Relaxed structures: Y2CuAl3

In Y2CuAl3, one Cu atom in 4 was replaced by Ni, Zn or Ag. All runs used one cell of 24 atoms, in which the atoms and the lattice relaxed.

Y2CuAl3 (P3m1), relaxed in r2SCAN+rVV10:
{"group": "P3m1", "cell": {"a": 4.438, "c": 7.195}, "sites": [["Al", "1b", "1/3", "2/3", 0.7752], ["Al", "1c", "2/3", "1/3", 0.2526], ["Al", "1c", "2/3", "1/3", 0.7057], ["Cu", "1b", "1/3", "2/3", 0.2012], ["Y", "1a", 0, 0, 0.0032], ["Y", "1a", 0, 0, 0.4766]]}

Ni substituting for Cu in Y2CuAl3 (P3m1), 1 in 4, relaxed in r2SCAN:
24
Lattice="-4.4304 -0.0005 -7.257 4.4304 -0.0005 -7.257 4.4304 -7.6725 -0.0005" pbc="T T T"
Y 4.43 -7.586 -11.074
Y 2.247 -3.902 -11.055
Al 0 -2.567 -9.468
Al 4.43 -2.558 -9.405
Al 2.21 -6.393 -9.327
Al 6.651 -6.393 -9.327
Al -2.21 -1.281 -8.983
Al 2.21 -1.281 -8.983
Al 0 -5.112 -8.809
Al 4.43 -5.114 -8.824
Y -2.197 -3.788 -7.215
Y 2.197 -3.788 -7.215
Y 0 -0.058 -7.235
Y 4.43 -0.043 -7.23
Ni 0 -5.115 -5.91
Cu 4.43 -5.123 -5.831
Cu -2.211 -1.275 -5.684
Cu 2.211 -1.275 -5.684
Al 2.183 -6.369 -5.519
Al 6.677 -6.369 -5.519
Al 0 -2.6 -5.392
Al 4.43 -2.566 -5.35
Y 4.43 -7.623 -3.823
Y 2.184 -3.901 -3.798

Ni substituting for Cu in Y2CuAl3 (P3m1), 1 in 4, relaxed in PBEsol:
24
Lattice="-4.4187 0.0005 -7.0825 4.4187 0.0005 -7.0825 4.4187 -7.6537 0.0005" pbc="T T T"
Y 0 -0.011 -14.142
Y 4.419 -7.585 -10.809
Y 2.243 -3.874 -10.793
Al 0 -2.554 -9.219
Al 2.207 -6.378 -9.11
Al 6.63 -6.378 -9.11
Al 4.419 -2.549 -9.148
Al -2.205 -1.277 -8.735
Al 2.205 -1.277 -8.735
Al 0 -5.099 -8.641
Al 4.419 -5.1 -8.621
Y 0 -0.038 -7.066
Y -2.182 -3.802 -7.048
Y 2.182 -3.802 -7.048
Ni 0 -5.1 -5.704
Cu 4.419 -5.107 -5.675
Cu -2.206 -1.272 -5.575
Cu 2.206 -1.272 -5.575
Al 2.189 -6.36 -5.372
Al 6.648 -6.36 -5.372
Al 0 -2.579 -5.285
Al 4.419 -2.559 -5.267
Y 4.419 -7.624 -3.72
Y 2.176 -3.875 -3.71

Ni substituting for Cu in Y2CuAl3 (P3m1), 1 in 4, relaxed in r2SCAN+rVV10:
24
Lattice="-4.4239 -0.0005 -7.2139 4.4239 -0.0005 -7.2139 4.4239 -7.6609 -0.0005" pbc="T T T"
Y 4.424 -7.565 -11.013
Y 2.243 -3.904 -10.991
Al 0 -2.564 -9.415
Al 4.424 -2.556 -9.351
Al 2.208 -6.383 -9.256
Al 6.64 -6.383 -9.256
Al -2.207 -1.28 -8.946
Al 2.207 -1.28 -8.946
Al 0 -5.105 -8.756
Al 4.424 -5.105 -8.761
Y -2.191 -3.775 -7.173
Y 2.191 -3.775 -7.173
Y 0 -0.068 -7.196
Y 4.424 -0.05 -7.19
Ni 0 -5.107 -5.866
Cu 4.424 -5.115 -5.806
Cu -2.208 -1.273 -5.635
Cu 2.208 -1.273 -5.635
Al 2.184 -6.361 -5.501
Al 6.664 -6.361 -5.501
Al 0 -2.593 -5.35
Al 4.424 -2.564 -5.315
Y 4.424 -7.602 -3.801
Y 2.181 -3.904 -3.777

Zn substituting for Cu in Y2CuAl3 (P3m1), 1 in 4, relaxed in r2SCAN:
24
Lattice="-4.4624 -0.0006 -7.1909 4.4624 -0.0006 -7.1909 4.4624 -7.7278 -0.0007" pbc="T T T"
Y 2.201 -3.84 -10.948
Y 0 -0.042 -10.944
Al 2.237 -6.44 -9.316
Al 6.688 -6.44 -9.316
Al 0 -2.574 -9.257
Al 4.462 -2.58 -9.308
Al 0 -5.156 -8.832
Al 4.462 -5.153 -8.847
Al -2.233 -1.287 -8.798
Al 2.233 -1.287 -8.798
Y 4.462 -7.713 -7.181
Y 2.254 -3.868 -7.191
Y 6.671 -3.868 -7.191
Y 4.462 -0.012 -7.184
Cu -2.236 -1.292 -5.778
Cu 2.236 -1.292 -5.778
Zn 0 -5.151 -5.675
Cu 4.462 -5.147 -5.746
Al 4.462 -2.574 -5.402
Al 0 -2.531 -5.371
Al 2.268 -6.464 -5.346
Al 6.657 -6.464 -5.346
Y 2.261 -3.839 -3.758
Y 0 -0.007 -3.738

Zn substituting for Cu in Y2CuAl3 (P3m1), 1 in 4, relaxed in PBEsol:
24
Lattice="-4.4431 -0.0007 -7.056 4.4431 -0.0007 -7.056 4.4431 -7.6946 -0.0007" pbc="T T T"
Y 2.192 -3.822 -10.739
Y 0 -0.042 -10.734
Al 2.228 -6.413 -9.135
Al 6.659 -6.413 -9.135
Al 0 -2.562 -9.078
Al 4.443 -2.569 -9.128
Al 0 -5.134 -8.672
Al 4.443 -5.13 -8.676
Al -2.224 -1.282 -8.626
Al 2.224 -1.282 -8.626
Y 4.443 -7.679 -7.051
Y 2.239 -3.855 -7.06
Y 6.647 -3.855 -7.06
Y 4.443 -0.005 -7.053
Cu -2.227 -1.287 -5.673
Cu 2.227 -1.287 -5.673
Zn 0 -5.129 -5.555
Cu 4.443 -5.124 -5.642
Al 2.258 -6.438 -5.255
Al 6.628 -6.438 -5.255
Al 4.443 -2.562 -5.311
Al 0 -2.519 -5.281
Y 2.251 -3.822 -3.683
Y 0 -0.008 -3.663

Zn substituting for Cu in Y2CuAl3 (P3m1), 1 in 4, relaxed in r2SCAN+rVV10:
24
Lattice="-4.4543 -0.0006 -7.1589 4.4543 -0.0006 -7.1589 4.4543 -7.7138 -0.0007" pbc="T T T"
Y 2.197 -3.832 -10.899
Y 0 -0.043 -10.895
Al 2.233 -6.429 -9.272
Al 6.676 -6.429 -9.272
Al 4.454 -2.575 -9.264
Al 0 -2.569 -9.213
Al 0 -5.147 -8.794
Al 4.454 -5.144 -8.81
Al -2.229 -1.285 -8.758
Al 2.229 -1.285 -8.758
Y 2.249 -3.862 -7.159
Y 6.659 -3.862 -7.159
Y 4.454 -0.01 -7.153
Y 4.454 -7.698 -7.15
Cu -2.232 -1.29 -5.753
Cu 2.232 -1.29 -5.753
Cu 4.454 -5.138 -5.719
Zn 0 -5.142 -5.647
Al 4.454 -2.569 -5.379
Al 0 -2.527 -5.35
Al 2.263 -6.453 -5.323
Al 6.645 -6.453 -5.323
Y 2.257 -3.832 -3.741
Y 0 -0.008 -3.721

Ag substituting for Cu in Y2CuAl3 (P3m1), 1 in 4, relaxed in r2SCAN:
24
Lattice="-4.4707 -0.0004 -7.2359 4.4707 -0.0004 -7.2359 4.4707 -7.7434 -0.0004" pbc="T T T"
Y 2.214 -3.862 -11.022
Y 0 -0.024 -11.019
Al 2.235 -6.452 -9.379
Al 6.707 -6.452 -9.379
Al 0 -2.584 -9.354
Al 4.471 -2.583 -9.381
Al 0 -5.165 -8.879
Al 4.471 -5.167 -8.883
Al -2.233 -1.287 -8.869
Al 2.233 -1.287 -8.869
Y 4.471 -7.74 -7.217
Y 2.273 -3.854 -7.229
Y 6.668 -3.854 -7.229
Y 4.471 -0.04 -7.226
Cu 4.471 -5.161 -5.784
Cu -2.237 -1.292 -5.782
Cu 2.237 -1.292 -5.782
Ag 0 -5.162 -5.744
Al 2.284 -6.482 -5.386
Al 6.657 -6.482 -5.386
Al 4.471 -2.581 -5.408
Al 0 -2.524 -5.386
Y 4.471 -7.742 -3.762
Y 2.257 -3.861 -3.786

Ag substituting for Cu in Y2CuAl3 (P3m1), 1 in 4, relaxed in PBEsol:
24
Lattice="-4.4539 -0.0002 -7.083 4.4539 -0.0002 -7.083 4.4539 -7.7134 -0.0002" pbc="T T T"
Y 2.204 -3.845 -10.784
Y 0 -0.025 -10.781
Al 2.226 -6.427 -9.167
Al 6.681 -6.427 -9.167
Al 4.454 -2.572 -9.174
Al 0 -2.573 -9.141
Al 0 -5.145 -8.693
Al 4.454 -5.146 -8.696
Al -2.226 -1.282 -8.678
Al 2.226 -1.282 -8.678
Y 4.454 -7.709 -7.073
Y 2.263 -3.841 -7.082
Y 6.644 -3.841 -7.082
Y 4.454 -0.037 -7.077
Cu 4.454 -5.14 -5.662
Cu -2.229 -1.288 -5.662
Cu 2.229 -1.288 -5.662
Ag 0 -5.142 -5.608
Al 2.275 -6.456 -5.287
Al 6.633 -6.456 -5.287
Al 4.454 -2.571 -5.308
Al 0 -2.515 -5.287
Y 4.454 -7.712 -3.679
Y 2.25 -3.845 -3.701

Ag substituting for Cu in Y2CuAl3 (P3m1), 1 in 4, relaxed in r2SCAN+rVV10:
24
Lattice="-4.4631 -0.0004 -7.1997 4.4631 -0.0004 -7.1997 4.4631 -7.73 -0.0004" pbc="T T T"
Y 2.21 -3.855 -10.966
Y 0 -0.024 -10.964
Al 2.231 -6.441 -9.327
Al 6.695 -6.441 -9.327
Al 0 -2.58 -9.303
Al 4.463 -2.578 -9.331
Al 0 -5.156 -8.837
Al 4.463 -5.158 -8.841
Al -2.23 -1.285 -8.825
Al 2.23 -1.285 -8.825
Y 4.463 -7.726 -7.183
Y 2.268 -3.848 -7.194
Y 6.658 -3.848 -7.194
Y 4.463 -0.039 -7.19
Cu 4.463 -5.152 -5.755
Cu -2.233 -1.29 -5.753
Cu 2.233 -1.29 -5.753
Ag 0 -5.153 -5.712
Al 2.28 -6.471 -5.362
Al 6.646 -6.471 -5.362
Al 4.463 -2.576 -5.384
Al 0 -2.52 -5.361
Y 2.253 -3.855 -3.767
Y 4.463 -7.728 -3.743
